Relaxed structures from a DFT study of an O vacancy holding one H in amorphous In-Ga-Zn oxide (In:Ga:Zn = 4:1:1)

They can include metastable forms and reference structures, such as a clean host or a free molecule. Learned potentials proposed many of the starting structures, and made any amorphous part.

A periodic cell (Ga12HIn48O101Zn12, charge +1), relaxed in HSE06:
174
Lattice="13.1748 0 0 0 13.1748 0 0 0 13.1748" pbc="T T T"
In 1.106 4.241 0.076
In 8.986 4.809 0.189
O 1.851 10.677 0.185
O 10.353 3.094 0.39
H 2.857 0.855 0.547
In 4.527 4.95 0.515
Ga 11.336 10.087 0.49
Ga 1.31 7.052 0.558
O 12.634 8.72 0.61
O 2.134 1.51 0.716
O 9.588 9.852 0.74
In 5.589 12.464 0.734
Zn 9.744 1.22 0.95
O 2.46 5.547 0.999
O 9.95 6.667 1.029
Zn 0.604 11.979 1.08
Ga 6.707 2.316 1.181
O 3.858 8.561 1.418
O 7.489 8.22 1.621
Ga 3.004 10.171 1.622
O 5.488 3.56 1.832
O 7.415 11.921 1.813
In 11.709 2.853 1.915
O 12.227 10.922 1.899
O 0.441 3.527 2.037
O 4.41 11.269 2.066
O 11.24 0.884 2.239
O 8.335 1.981 2.204
O 8.151 4.972 2.185
O 1.283 7.687 2.233
O 5.75 0.874 2.349
O 4.803 6.144 2.324
Ga 0.149 9.189 2.415
In 5.597 8.129 2.546
In 8.445 10.244 2.458
In 1.395 1.85 2.802
In 8.833 6.888 2.792
O 1.601 10.366 2.823
O 0.729 13.082 2.777
In 2.892 6.735 3.102
In 7.91 0.22 3.204
In 6.265 4.875 3.257
In 11.642 12.367 3.344
Zn 8.985 3.618 3.389
O 3.198 2.443 3.508
O 6.491 9.753 3.598
O 9.574 11.982 3.644
Ga 4.614 1.278 3.731
O 10.887 3.451 3.719
O 9.3 8.754 3.752
O 12.571 8.626 3.985
In 5.325 11.398 4.003
O 6.808 6.898 4.119
In 1.676 11.957 4.292
O 3.808 12.822 4.342
O 9.873 6.045 4.418
O 4.081 7.975 4.406
O 1.943 5.615 4.55
O 7.667 4.083 4.747
O 0.659 2.61 4.775
O 6.798 12.648 4.766
In 12.406 4.135 4.911
O 4.802 4.744 4.936
In 2.888 3.815 5.01
In 11.085 7.541 4.989
O 12.735 11.532 5.006
In 7.597 8.695 5.077
O 5.36 2.007 5.218
O 8.728 1.099 5.443
Zn 9.059 12.143 5.545
O 2.18 10.38 5.604
In 5.223 6.623 5.733
In 0.266 9.508 5.69
O 1.808 0.239 5.855
Zn 6.157 3.706 5.938
Zn 8.566 5.631 5.88
O 12.391 5.872 5.967
O 8.114 10.481 6.033
In 3.71 9.131 6.23
O 4.852 11.004 6.173
In 6.743 0.918 6.333
Ga 0.625 1.53 6.316
In 9.78 2.519 6.428
O 11.444 8.917 6.46
In 1.498 6.121 6.648
O 8.77 7.676 6.551
O 5.929 8.542 6.567
In 3.588 12.664 6.628
O 12.172 0.713 6.659
O 11.732 3.238 6.738
O 1.985 4.056 6.822
O 6.707 5.713 7.011
O 0.832 7.999 7.003
O 3.609 6.983 7.081
O 10.214 11.688 7.109
In 12.245 11.92 7.166
O 9.314 4.36 7.289
In 9.612 9.579 7.319
In 6.534 10.746 7.455
O 6.578 2.784 7.625
O 5.012 0.578 7.689
O 7.453 12.745 7.837
In 11.696 4.987 7.939
O 0.281 10.419 7.866
In 7.226 7.636 8.071
O 9.838 1.321 8.233
O 0.923 1.748 8.21
O 2.583 12.109 8.347
In 12.399 8.333 8.412
O 3.281 9.261 8.37
Zn 4.799 2.417 8.474
In 11.928 1.644 8.617
In 7.564 4.399 8.578
O 0.606 5.596 8.621
O 7.862 9.583 8.62
Zn 9.251 12.472 8.594
Ga 1.937 10.41 8.771
In 1.435 3.682 8.929
O 11.081 6.665 8.866
Ga 3.928 7.582 8.866
O 10.809 9.536 9.001
Ga 6.167 0.005 9.232
O 3.41 3.335 9.284
O 5.705 11.405 9.335
O 8.043 6.286 9.432
O 12.413 12.898 9.446
O 12.183 3.511 9.511
In 1.296 13.116 9.533
O 5.657 7.809 9.555
Ga 9.191 1.766 9.883
O 3.221 6.397 10.026
O 5.29 1.4 10.232
O 8.506 3.386 10.208
O 5.966 4.414 10.227
O 0.308 8.306 10.189
O 7.727 0.734 10.34
O 9.554 11.882 10.438
In 9.805 6.468 10.492
O 1.627 11.009 10.54
In 1.203 6.503 10.583
In 9.855 9.816 10.732
O 10.762 1.503 10.812
In 6.151 9.99 10.797
In 3.822 4.492 10.937
O 1.996 1.186 10.983
In 6.439 6.357 10.972
O 1.599 4.503 11.155
In 6.743 2.63 11.29
Zn 3.887 0.922 11.369
O 7.949 9.147 11.367
In 11.37 12.672 11.436
In 11.416 3.343 11.527
O 4.293 9.697 11.584
O 10.437 8.03 11.738
O 10.624 5.16 11.847
In 0.589 9.608 11.822
O 11.751 10.585 11.918
Zn 3.181 11.21 11.905
In 8.098 12.642 12.047
O 8.146 6.303 12.112
O 6.484 11.5 12.238
O 1.946 7.918 12.267
Ga 0.935 1.222 12.474
O 5.136 6.636 12.53
O 13.039 2.694 12.636
Zn 3.934 8.126 12.583
O 13.093 12.935 12.662
O 3.81 12.86 12.768
O 0.002 6.019 12.932
O 9.868 12.952 12.95
O 6.663 1.032 12.967
O 7.352 3.547 13.01
Zn 11.492 6.912 13.07
In 8.626 8.118 13.061

A periodic cell (Ga12HIn48O101Zn12, charge +1), relaxed in r2SCAN:
174
Lattice="13.1748 0 0 0 13.1748 0 0 0 13.1748" pbc="T T T"
H 6.75 4.292 0.039
In 1.049 4.15 0.178
In 9.14 4.891 0.227
O 1.853 10.645 0.174
O 10.237 3.08 0.449
In 4.352 4.977 0.538
Ga 11.324 10.111 0.479
Ga 1.298 7.035 0.596
O 12.625 8.725 0.589
O 1.971 2.216 0.698
O 9.569 9.885 0.706
In 5.56 12.421 0.722
Zn 9.608 1.205 0.91
O 9.997 6.733 1.044
O 2.361 5.514 1.145
Zn 0.664 11.99 1.077
Ga 6.615 2.182 1.272
O 3.866 8.573 1.372
O 7.465 8.237 1.602
Ga 2.991 10.164 1.625
O 5.551 3.618 1.708
O 7.44 11.983 1.775
O 12.243 10.935 1.872
In 11.572 2.768 2.011
O 4.394 11.26 2.103
O 8.269 1.983 2.219
O 8.161 4.972 2.156
O 11.05 0.821 2.267
O 5.662 0.853 2.309
O 4.743 6.13 2.339
O 1.298 7.736 2.252
O 0.124 3.753 2.426
Ga 0.144 9.225 2.407
In 8.418 10.256 2.444
In 5.557 8.131 2.546
O 0.732 0.004 2.716
In 1.419 1.988 2.726
In 8.801 6.909 2.782
O 1.581 10.428 2.816
In 6.239 4.877 3.245
In 2.82 6.655 3.172
In 7.999 0.198 3.271
In 11.626 12.337 3.335
O 3.27 2.51 3.443
Zn 8.988 3.656 3.412
O 6.478 9.763 3.597
Ga 4.595 1.27 3.747
O 9.307 8.754 3.741
O 9.567 11.879 3.653
O 10.81 3.244 4.016
O 12.546 8.649 3.957
In 5.268 11.391 4.045
O 6.782 6.908 4.085
O 9.877 5.993 4.342
In 1.637 12.041 4.288
O 4.021 7.939 4.427
O 3.744 12.862 4.391
In 12.694 4.251 4.647
O 1.804 5.473 4.558
O 7.618 4.087 4.713
O 6.729 12.68 4.749
O 0.842 2.585 4.777
O 4.777 4.755 4.94
In 11.082 7.509 4.97
O 12.722 11.539 4.985
In 2.912 3.716 5.084
In 7.608 8.693 5.068
O 5.37 2.028 5.214
O 8.804 1.012 5.378
O 2.18 10.425 5.591
Zn 9.13 12.115 5.57
In 5.243 6.619 5.746
In 0.274 9.511 5.663
Zn 8.638 5.553 5.838
O 12.388 5.899 5.874
O 1.653 0.174 5.997
Zn 6.146 3.72 5.958
O 8.135 10.483 6.024
In 10.199 2.388 6.112
O 4.821 10.983 6.184
In 6.798 0.94 6.331
Ga 0.536 1.622 6.346
In 3.654 9.111 6.25
O 8.814 7.635 6.514
O 11.482 8.887 6.452
O 12.047 0.753 6.59
O 12.098 3.241 6.635
O 5.954 8.52 6.564
In 1.53 6.087 6.703
In 3.53 12.659 6.658
O 2.069 4.04 6.912
O 6.786 5.657 6.981
O 0.914 8.005 6.971
O 3.633 6.955 7.113
O 10.265 11.652 7.115
O 9.497 4.232 7.155
In 12.308 11.958 7.163
In 9.649 9.551 7.313
In 6.539 10.723 7.434
O 6.578 2.772 7.644
O 5.014 0.581 7.664
In 11.678 4.952 7.806
O 7.458 12.728 7.829
O 0.311 10.408 7.853
In 7.266 7.589 8.055
O 9.839 1.313 8.152
O 0.879 1.71 8.254
In 12.445 8.292 8.387
O 3.289 9.249 8.398
O 2.637 12.113 8.445
Zn 4.778 2.405 8.481
In 7.733 4.323 8.492
O 0.593 5.602 8.631
O 7.883 9.548 8.608
Zn 9.269 12.468 8.555
In 11.903 1.621 8.662
O 11.078 6.637 8.789
Ga 1.946 10.412 8.795
Ga 3.922 7.565 8.905
In 1.385 3.653 8.989
O 10.848 9.496 8.998
Ga 6.115 13.147 9.207
O 3.384 3.278 9.325
O 5.687 11.365 9.305
O 8.076 6.207 9.416
O 12.418 12.85 9.424
O 12.157 3.524 9.494
O 5.682 7.765 9.546
In 1.309 13.124 9.617
Ga 9.177 1.718 9.803
O 3.206 6.373 10.058
O 5.218 1.333 10.237
O 8.534 3.349 10.217
O 0.297 8.273 10.208
O 7.698 0.719 10.315
O 5.946 4.343 10.286
O 9.561 11.889 10.408
In 9.853 6.478 10.458
In 1.168 6.454 10.638
O 1.603 10.992 10.562
In 9.88 9.822 10.714
O 10.75 1.477 10.765
In 6.149 9.938 10.755
In 3.796 4.462 10.956
In 6.453 6.303 10.954
O 1.937 1.267 11.055
In 6.715 2.544 11.227
O 1.559 4.441 11.201
O 7.964 9.121 11.325
Zn 3.812 0.912 11.429
In 11.412 12.687 11.446
In 11.376 3.337 11.494
O 4.265 9.618 11.491
O 10.456 8.031 11.733
O 10.666 5.185 11.85
In 0.591 9.578 11.841
O 11.753 10.604 11.908
Zn 3.197 11.152 11.864
In 8.112 12.576 12.006
O 8.153 6.28 12.129
O 6.481 11.453 12.228
O 1.957 7.868 12.292
O 5.151 6.601 12.542
Ga 0.943 1.335 12.612
Zn 3.942 8.095 12.567
O 3.831 12.75 12.712
O 13.153 12.98 12.69
O 12.816 2.687 12.792
O 6.698 1.092 12.929
O 0.006 5.999 12.946
O 9.873 12.949 12.93
O 7.396 3.617 12.968
In 8.619 8.131 13.043
Zn 11.541 6.977 13.071

A periodic cell (Ga12HIn48O101Zn12, charge +1), relaxed in HSE06:
174
Lattice="13.1748 0 0 0 13.1748 0 0 0 13.1748" pbc="T T T"
In 1.079 4.161 0.119
In 9.085 4.95 0.168
O 1.864 10.631 0.174
H 6.74 4.021 0.341
O 10.194 3.136 0.511
In 4.383 4.996 0.471
Ga 11.347 10.129 0.495
Ga 1.299 7.012 0.587
O 12.635 8.741 0.596
O 1.912 2.237 0.736
O 9.597 9.912 0.743
In 5.553 12.353 0.739
Zn 9.575 1.259 0.893
O 9.967 6.761 1.015
O 2.379 5.502 1.113
Zn 0.677 11.979 1.095
Ga 6.521 2.034 1.369
O 3.881 8.547 1.366
O 5.679 3.641 1.598
O 7.469 8.267 1.578
Ga 2.997 10.128 1.62
O 12.258 10.937 1.894
O 7.42 11.99 1.864
In 11.521 2.785 2.036
O 8.164 5.004 2.131
O 4.413 11.197 2.104
O 1.335 7.745 2.227
O 5.484 0.799 2.27
O 11.015 0.834 2.294
O 8.2 1.939 2.256
O 4.767 6.113 2.291
Ga 0.159 9.21 2.41
In 5.577 8.129 2.531
In 8.412 10.251 2.451
O 0.061 3.7 2.553
In 1.374 1.99 2.763
In 8.813 6.932 2.763
O 1.589 10.423 2.8
O 0.733 13.173 2.762
In 2.859 6.671 3.136
In 6.255 4.9 3.208
In 8.106 0.169 3.335
In 11.661 12.354 3.336
Zn 8.939 3.649 3.359
O 3.227 2.48 3.476
O 6.479 9.748 3.603
O 9.278 8.767 3.729
O 9.622 11.875 3.701
Ga 4.529 1.218 3.781
O 10.723 3.224 4.042
O 12.577 8.618 3.962
In 5.308 11.386 4.029
O 6.791 6.911 4.058
O 9.874 6.03 4.336
In 1.658 11.989 4.296
O 4.058 7.939 4.39
O 3.751 12.789 4.395
O 1.892 5.534 4.558
O 7.602 4.096 4.68
In 12.589 4.133 4.708
O 6.726 12.701 4.727
O 0.839 2.574 4.865
O 4.792 4.748 4.886
In 11.136 7.468 4.969
O 12.74 11.518 4.99
In 2.908 3.758 5.059
In 7.604 8.689 5.067
O 5.357 1.995 5.198
O 8.785 1.002 5.415
O 2.183 10.354 5.576
Zn 9.16 12.091 5.612
In 5.236 6.608 5.711
In 0.272 9.488 5.674
Zn 8.604 5.583 5.822
Zn 6.136 3.703 5.911
O 12.397 5.831 5.859
O 1.736 0.119 5.981
O 8.133 10.476 6.032
In 10.046 2.469 6.151
In 3.698 9.104 6.232
O 4.848 10.977 6.196
In 6.765 0.918 6.33
Ga 0.617 1.512 6.362
O 11.459 8.863 6.439
O 8.775 7.634 6.517
O 5.94 8.508 6.54
O 12.138 0.694 6.638
O 11.951 3.212 6.678
In 1.538 6.095 6.667
In 3.568 12.617 6.69
O 2.141 4.087 6.907
O 6.741 5.666 6.959
O 0.847 7.969 6.977
O 3.633 6.98 7.074
O 9.405 4.261 7.154
O 10.274 11.62 7.152
In 12.304 11.914 7.17
In 9.628 9.517 7.314
In 6.553 10.726 7.451
O 6.556 2.77 7.601
O 5.015 0.568 7.686
In 11.688 4.948 7.826
O 7.46 12.729 7.823
O 0.306 10.393 7.861
In 7.23 7.578 8.047
O 9.853 1.324 8.16
O 0.918 1.72 8.244
In 12.426 8.276 8.39
O 3.276 9.238 8.381
Zn 4.794 2.416 8.504
In 7.658 4.339 8.484
O 2.612 12.109 8.452
In 11.919 1.633 8.615
O 0.594 5.588 8.597
O 7.859 9.523 8.589
Zn 9.276 12.49 8.561
O 11.088 6.617 8.798
Ga 1.944 10.402 8.799
In 1.408 3.67 8.939
Ga 3.945 7.561 8.873
O 10.823 9.452 8.988
Ga 6.139 13.163 9.22
O 5.729 11.38 9.33
O 3.36 3.232 9.355
O 8.075 6.209 9.385
O 12.181 3.512 9.476
O 5.682 7.732 9.545
O 12.437 12.906 9.481
In 1.315 13.139 9.626
Ga 9.182 1.743 9.805
O 3.203 6.359 9.997
O 8.486 3.349 10.175
O 5.926 4.351 10.173
O 0.281 8.268 10.208
O 7.713 0.719 10.305
O 5.247 1.349 10.259
In 9.833 6.528 10.447
O 9.608 11.922 10.412
In 1.193 6.472 10.576
O 1.608 10.965 10.566
In 9.965 9.871 10.732
O 10.734 1.524 10.788
In 6.189 9.975 10.788
In 3.791 4.467 10.928
In 6.466 6.247 10.953
O 1.942 1.223 11.102
In 6.719 2.596 11.239
O 1.539 4.487 11.176
O 8.039 9.283 11.352
Zn 3.832 0.927 11.451
In 11.4 3.376 11.46
O 4.323 9.641 11.523
In 11.417 12.741 11.472
O 10.492 8.061 11.721
O 10.617 5.179 11.807
In 0.597 9.565 11.843
O 11.775 10.638 11.929
Zn 3.198 11.148 11.861
O 8.195 6.425 12.047
In 8.134 12.606 11.976
O 1.946 7.846 12.276
O 6.521 11.492 12.262
O 5.16 6.615 12.505
Zn 3.947 8.097 12.548
Ga 0.918 1.35 12.631
O 3.874 12.734 12.703
O 12.813 2.727 12.768
O 7.34 3.904 12.754
O 13.127 13.008 12.75
O 6.752 1.174 12.934
O 9.86 12.989 12.93
O 13.148 5.972 13.033
In 8.64 8.206 13.029
Zn 11.532 6.986 13.073

A periodic cell (Ga12HIn48O101Zn12, charge +1), relaxed in r2SCAN:
174
Lattice="13.1748 0 0 0 13.1748 0 0 0 13.1748" pbc="T T T"
In 1.09 4.066 0.074
O 1.896 10.614 0.11
In 8.916 4.789 0.239
O 10.31 3.124 0.509
Ga 1.381 6.952 0.503
Ga 11.384 10.06 0.541
O 2.071 2.138 0.6
In 4.546 5.007 0.744
O 2.52 5.441 0.711
O 12.641 8.653 0.67
O 9.616 9.887 0.744
In 5.606 12.393 0.717
Zn 9.723 1.25 0.95
Zn 0.704 11.945 1.043
O 9.945 6.649 1.062
Ga 6.663 2.271 1.205
O 3.98 8.576 1.195
Ga 3.043 10.124 1.546
O 7.482 8.259 1.644
O 7.437 11.943 1.816
O 5.409 3.523 1.877
O 12.298 10.935 1.883
O 0.241 3.726 2.131
O 4.435 11.212 2.089
O 8.306 2.022 2.218
In 11.574 2.902 2.166
O 8.107 4.941 2.227
O 1.392 7.587 2.188
O 5.741 0.852 2.321
O 11.13 0.916 2.339
O 4.928 6.233 2.337
Ga 0.231 9.101 2.421
In 8.47 10.266 2.483
In 1.413 1.97 2.627
In 5.551 8.218 2.568
O 0.793 13.137 2.663
In 8.78 6.895 2.802
O 1.65 10.326 2.774
H 2.97 4.738 3.066
In 7.977 0.234 3.232
In 6.241 4.869 3.338
In 2.785 6.524 3.292
In 11.656 12.355 3.301
Zn 8.96 3.631 3.475
O 3.179 2.358 3.57
O 6.498 9.767 3.647
O 9.592 11.91 3.635
Ga 4.627 1.284 3.721
O 9.326 8.756 3.78
O 12.617 8.565 3.981
In 5.335 11.437 4.018
O 10.827 3.373 4.098
O 6.814 6.91 4.178
In 1.672 12.024 4.242
O 9.844 6.031 4.368
O 4.013 7.913 4.377
O 3.79 12.844 4.366
O 0.686 2.667 4.665
O 7.607 4.077 4.789
O 1.447 5.644 4.78
O 6.851 12.631 4.785
In 2.741 3.868 4.934
In 12.67 4.418 4.891
O 12.749 11.541 4.945
O 4.739 4.751 5.022
In 11.006 7.584 5.024
In 7.621 8.695 5.109
O 5.499 1.989 5.152
O 8.847 1.054 5.367
Zn 9.094 12.12 5.541
O 2.167 10.421 5.566
In 0.277 9.493 5.684
Zn 8.635 5.55 5.842
In 5.265 6.621 5.774
O 1.665 0.265 5.9
Zn 6.08 3.682 5.988
In 10.254 2.373 6.139
O 12.138 6.019 6.079
In 3.707 9.16 6.149
O 8.123 10.486 6.073
O 4.832 11.031 6.153
In 6.873 0.945 6.331
Ga 0.532 1.699 6.289
O 11.454 9.006 6.461
O 12.04 0.803 6.561
O 8.838 7.686 6.583
O 5.932 8.53 6.577
In 3.545 12.748 6.598
O 12.12 3.277 6.713
O 1.945 4.002 6.845
In 1.549 6.134 6.877
O 6.812 5.683 7.021
O 3.618 7.003 7.073
O 0.879 8.05 7.1
O 10.246 11.703 7.111
In 12.289 11.993 7.059
O 9.518 4.236 7.171
In 9.605 9.616 7.371
In 6.49 10.771 7.444
O 5.053 0.596 7.645
O 6.612 2.774 7.652
O 0.289 10.486 7.827
In 11.592 4.969 7.913
O 7.489 12.738 7.854
In 7.271 7.59 8.082
O 9.847 1.331 8.177
O 0.858 1.691 8.236
O 3.373 9.376 8.286
In 12.374 8.334 8.401
O 2.63 12.164 8.356
Zn 4.802 2.393 8.462
In 7.782 4.321 8.455
Zn 9.301 12.478 8.605
In 11.905 1.628 8.697
O 0.539 5.549 8.695
O 7.752 9.576 8.667
Ga 1.962 10.455 8.677
Ga 3.936 7.714 8.832
O 11.058 6.678 8.891
In 1.371 3.606 8.956
O 10.786 9.527 9.04
O 3.418 3.398 9.135
Ga 6.155 0.012 9.216
O 5.663 11.427 9.342
O 12.091 3.53 9.541
O 8.091 6.187 9.451
O 5.668 7.638 9.532
O 12.401 12.879 9.478
In 1.295 13.091 9.578
Ga 9.156 1.741 9.814
O 3.001 6.586 9.856
O 5.235 1.38 10.232
O 8.485 3.368 10.213
O 0.161 8.275 10.248
O 7.703 0.718 10.337
O 5.857 4.319 10.322
In 9.833 6.527 10.529
O 1.672 10.945 10.485
O 9.584 11.893 10.463
In 3.8 4.805 10.566
In 1.031 6.452 10.65
In 6.292 9.965 10.705
O 10.682 1.481 10.822
In 9.964 9.841 10.831
In 6.49 6.236 10.943
O 2.052 1.203 10.971
O 1.77 4.462 11.135
In 6.726 2.552 11.291
O 8.049 9.049 11.318
Zn 3.885 0.747 11.376
O 4.393 9.486 11.377
In 11.426 12.714 11.493
In 11.301 3.339 11.551
O 10.498 8.017 11.829
In 0.605 9.595 11.805
Zn 3.287 11.008 11.769
O 10.515 5.158 11.902
O 11.788 10.598 11.964
In 8.146 12.619 12.059
O 4.726 6.136 12.176
O 8.024 6.325 12.24
O 1.944 7.89 12.226
O 6.591 11.378 12.259
Zn 3.915 8.001 12.446
Ga 1.034 1.277 12.514
O 12.952 2.647 12.489
O 3.901 12.598 12.65
O 0.043 12.942 12.651
O 0.034 5.972 12.809
O 6.689 0.997 12.959
O 7.191 3.581 13.026
O 9.913 12.952 13.006
Zn 11.527 6.864 13.149
In 8.66 8.14 13.104

A periodic cell (Ga12HIn48O101Zn12, charge +1), relaxed in HSE06:
174
Lattice="13.1748 0 0 0 13.1748 0 0 0 13.1748" pbc="T T T"
In 1.085 4.057 0.063
O 1.891 10.614 0.096
In 8.943 4.803 0.245
Ga 1.373 6.942 0.498
Ga 11.382 10.067 0.549
O 2.077 2.132 0.566
O 10.366 3.152 0.568
O 2.501 5.43 0.69
O 12.629 8.658 0.69
In 5.612 12.402 0.718
In 4.513 5.049 0.755
O 9.62 9.874 0.765
Zn 9.776 1.273 0.956
Zn 0.699 11.949 1.048
O 9.933 6.669 1.051
Ga 6.693 2.274 1.194
O 3.991 8.605 1.194
Ga 3.047 10.145 1.534
O 7.477 8.27 1.637
O 5.454 3.572 1.807
O 12.291 10.945 1.888
O 7.369 11.911 1.906
O 0.277 3.663 2.118
O 4.424 11.242 2.086
O 8.322 2.001 2.228
In 11.602 2.894 2.219
O 8.121 4.964 2.22
O 1.394 7.584 2.18
O 5.746 0.885 2.326
O 4.93 6.25 2.338
O 11.172 0.911 2.364
Ga 0.235 9.094 2.426
In 8.457 10.257 2.482
In 1.462 1.952 2.597
In 5.549 8.22 2.559
O 0.862 13.135 2.666
In 8.782 6.917 2.791
O 1.647 10.324 2.755
H 2.95 4.786 3.053
In 7.968 0.235 3.237
In 6.249 4.893 3.31
In 2.755 6.55 3.328
In 11.632 12.335 3.303
Zn 8.956 3.634 3.457
O 3.193 2.382 3.566
O 9.579 11.925 3.64
Ga 4.629 1.285 3.73
O 6.461 9.746 3.663
O 9.296 8.771 3.778
O 12.63 8.559 3.994
In 5.367 11.453 3.994
O 10.832 3.392 4.114
O 6.812 6.91 4.178
In 1.686 11.993 4.235
O 9.838 6.069 4.356
O 4 7.906 4.383
O 3.816 12.837 4.37
O 0.709 2.667 4.706
O 7.596 4.09 4.759
O 1.422 5.641 4.798
O 6.864 12.642 4.799
In 2.739 3.887 4.924
O 12.747 11.532 4.924
In 12.671 4.386 4.951
O 4.739 4.759 4.992
In 11.025 7.572 5.025
In 7.604 8.691 5.11
O 5.489 1.975 5.171
O 8.836 1.077 5.399
O 2.16 10.373 5.539
Zn 9.055 12.118 5.546
In 0.275 9.471 5.704
Zn 8.615 5.574 5.816
In 5.256 6.616 5.761
O 1.703 0.224 5.881
Zn 6.078 3.683 5.953
O 12.109 5.992 6.089
In 3.733 9.167 6.139
O 8.105 10.472 6.081
In 10.217 2.399 6.157
O 4.846 11.032 6.157
In 6.864 0.952 6.343
Ga 0.561 1.627 6.27
O 11.437 8.992 6.46
O 12.075 0.774 6.577
O 8.806 7.688 6.588
O 5.914 8.514 6.57
In 3.574 12.74 6.597
O 12.073 3.257 6.739
O 2.029 4.054 6.852
In 1.558 6.144 6.886
O 6.798 5.687 7.01
In 12.26 11.962 7.006
O 9.499 4.247 7.148
O 3.608 7.007 7.053
O 0.826 8.028 7.125
O 10.232 11.685 7.108
In 9.584 9.598 7.365
In 6.494 10.771 7.457
O 6.597 2.796 7.637
O 5.055 0.593 7.657
O 0.277 10.502 7.806
O 7.491 12.742 7.85
In 11.581 4.958 7.929
In 7.246 7.582 8.082
O 9.874 1.329 8.193
O 0.88 1.71 8.207
O 3.349 9.36 8.265
O 2.616 12.159 8.335
In 7.786 4.332 8.415
In 12.338 8.309 8.416
Zn 4.818 2.398 8.486
Zn 9.311 12.487 8.608
In 11.928 1.639 8.667
O 0.533 5.517 8.688
O 7.735 9.556 8.654
Ga 1.951 10.453 8.655
Ga 3.93 7.702 8.811
In 1.416 3.616 8.906
O 11.048 6.652 8.912
O 10.758 9.502 9.032
Ga 6.171 0.017 9.217
O 3.425 3.383 9.181
O 8.073 6.178 9.45
O 5.699 11.431 9.359
O 12.024 3.517 9.533
O 5.647 7.574 9.512
O 12.415 12.943 9.534
In 1.296 13.091 9.551
Ga 9.172 1.759 9.816
O 2.982 6.581 9.832
O 5.264 1.374 10.241
O 8.439 3.366 10.155
O 7.724 0.717 10.33
O 0.135 8.254 10.259
O 5.813 4.305 10.41
In 9.808 6.514 10.535
O 1.666 10.922 10.463
O 9.606 11.893 10.472
In 3.781 4.823 10.581
In 1.027 6.447 10.64
In 9.979 9.845 10.833
In 6.311 10.008 10.753
O 10.634 1.495 10.888
In 6.48 6.217 10.945
O 2.06 1.151 10.964
O 1.765 4.485 11.133
In 6.742 2.552 11.289
O 8.062 9.087 11.326
Zn 3.896 0.752 11.379
O 4.423 9.495 11.381
In 11.423 12.732 11.513
In 11.308 3.34 11.554
O 10.478 8.01 11.814
In 0.605 9.592 11.791
Zn 3.279 11.002 11.752
O 10.482 5.133 11.886
O 11.793 10.597 11.973
In 8.164 12.653 12.044
O 4.719 6.152 12.185
O 8.008 6.336 12.24
O 1.932 7.889 12.226
O 6.644 11.391 12.3
O 12.983 2.662 12.425
Zn 3.91 8.018 12.447
Ga 1.033 1.275 12.49
O 3.94 12.577 12.625
O 0.021 12.964 12.677
O 0.02 5.968 12.823
O 6.677 0.988 12.963
O 7.328 3.508 13.011
O 9.906 12.95 13.027
In 8.651 8.149 13.096
Zn 11.526 6.895 13.152
